Relaxed structures from a DFT study of AlCl3 adsorbed on Si(111), with one H on each top Si atom

They can include metastable forms and reference structures, such as a clean host or a free molecule. Learned potentials proposed many of the starting structures, and made any amorphous part.

A slab (AlCl3H18Si54), relaxed in r2SCAN+rVV10 with the first 27 atoms held:
76
Lattice="11.531 0 0 -5.7655 9.9862 0 0 0 31" pbc="T T F"
H 1.922 1.11 5
H 5.766 1.11 5
H 9.609 1.11 5
H 0 4.438 5
H 3.844 4.438 5
H 7.687 4.438 5
H -1.922 7.767 5
H 1.922 7.767 5
H 5.766 7.767 5
Si 1.922 1.11 6.496
Si 5.766 1.11 6.496
Si 9.609 1.11 6.496
Si 0 4.438 6.496
Si 3.844 4.438 6.496
Si 7.687 4.438 6.496
Si -1.922 7.767 6.496
Si 1.922 7.767 6.496
Si 5.766 7.767 6.496
Si 0 0 7.28
Si 3.844 0 7.28
Si 7.687 0 7.28
Si -1.922 3.329 7.28
Si 1.922 3.329 7.28
Si 5.766 3.329 7.28
Si -3.844 6.657 7.28
Si 0 6.657 7.28
Si 3.844 6.657 7.28
Si 3.843 -0.001 9.627
Si 7.688 -0.001 9.627
Si -1.922 3.329 9.632
Si 1.923 3.328 9.632
Si 5.766 3.329 9.627
Si -3.845 6.659 9.628
Si 0.001 6.657 9.632
Si 3.846 6.658 9.628
Si 5.765 9.983 9.628
Si 0 2.216 10.42
Si 3.846 2.217 10.412
Si 7.687 2.218 10.412
Si -1.924 5.549 10.42
Si 1.925 5.548 10.42
Si 5.767 5.547 10.415
Si -3.843 8.876 10.415
Si 0.001 8.877 10.412
Si 3.844 8.875 10.415
Si 0.001 2.183 12.779
Si 3.848 2.216 12.76
Si 7.685 2.216 12.76
Si 5.766 5.55 12.765
Si -1.951 5.565 12.78
Si 1.954 5.564 12.779
Si -3.845 8.875 12.764
Si 0.001 8.879 12.76
Si 3.846 8.874 12.764
Si 0.002 4.437 13.412
Si 1.94 1.101 13.541
Si 5.767 1.108 13.53
Si 9.594 1.101 13.54
Si 3.86 4.426 13.54
Si 7.674 4.426 13.541
Si -1.919 7.784 13.54
Si 1.921 7.783 13.541
Si 5.767 7.766 13.536
H 0.003 4.437 14.949
H 1.955 1.094 15.032
H 5.768 1.107 15.024
H 9.578 1.092 15.031
H 3.874 4.416 15.032
H 7.66 4.416 15.032
H -1.918 7.802 15.031
H 1.92 7.798 15.032
H 5.767 7.766 15.03
Al 0 4.436 16.787
Cl -0.022 2.365 17.079
Cl -1.782 5.49 17.078
Cl 1.803 5.452 17.082

A slab (AlCl3H18Si54), relaxed in r2SCAN+rVV10 with the first 27 atoms held:
76
Lattice="11.531 0 0 -5.7655 9.9862 0 0 0 31" pbc="T T F"
H 1.922 1.11 5
H 5.766 1.11 5
H 9.609 1.11 5
H 0 4.438 5
H 3.844 4.438 5
H 7.687 4.438 5
H -1.922 7.767 5
H 1.922 7.767 5
H 5.766 7.767 5
Si 1.922 1.11 6.496
Si 5.766 1.11 6.496
Si 9.609 1.11 6.496
Si 0 4.438 6.496
Si 3.844 4.438 6.496
Si 7.687 4.438 6.496
Si -1.922 7.767 6.496
Si 1.922 7.767 6.496
Si 5.766 7.767 6.496
Si 0 0 7.28
Si 3.844 0 7.28
Si 7.687 0 7.28
Si -1.922 3.329 7.28
Si 1.922 3.329 7.28
Si 5.766 3.329 7.28
Si -3.844 6.657 7.28
Si 0 6.657 7.28
Si 3.844 6.657 7.28
Si -1.922 3.331 9.632
Si 1.924 3.329 9.625
Si 5.764 3.329 9.626
Si -3.842 6.658 9.63
Si -0.001 6.658 9.63
Si 3.844 6.655 9.626
Si -5.763 9.984 9.632
Si -1.922 9.984 9.63
Si 1.92 9.984 9.632
Si 0.003 2.22 10.414
Si 3.844 2.218 10.409
Si 7.686 2.22 10.415
Si -1.921 5.549 10.424
Si 1.922 5.547 10.409
Si 5.766 5.548 10.409
Si -3.842 8.875 10.424
Si 0 8.875 10.424
Si 3.844 8.874 10.415
Si 0.031 2.235 12.771
Si 3.844 2.222 12.754
Si 7.657 2.236 12.772
Si -1.921 5.548 12.778
Si 1.925 5.545 12.755
Si 5.763 5.545 12.755
Si 3.845 8.84 12.772
Si -3.841 8.874 12.777
Si 0 8.875 12.778
Si 9.61 1.108 13.405
Si 1.939 1.106 13.541
Si 5.751 1.106 13.541
Si 3.845 4.437 13.526
Si 0.007 4.451 13.541
Si 7.682 4.452 13.541
Si -1.92 7.765 13.544
Si 1.913 7.753 13.541
Si 5.777 7.753 13.541
H 9.612 1.11 14.938
H 1.957 1.13 15.032
H 5.731 1.131 15.032
H 3.845 4.437 15.02
H 0.037 4.454 15.032
H 7.652 4.456 15.032
H 1.925 7.723 15.032
H 5.766 7.725 15.032
H -1.92 7.765 15.038
Al 9.606 1.103 16.766
Cl 7.813 0.064 17.046
Cl 11.4 0.069 17.058
Cl 9.602 3.173 17.062
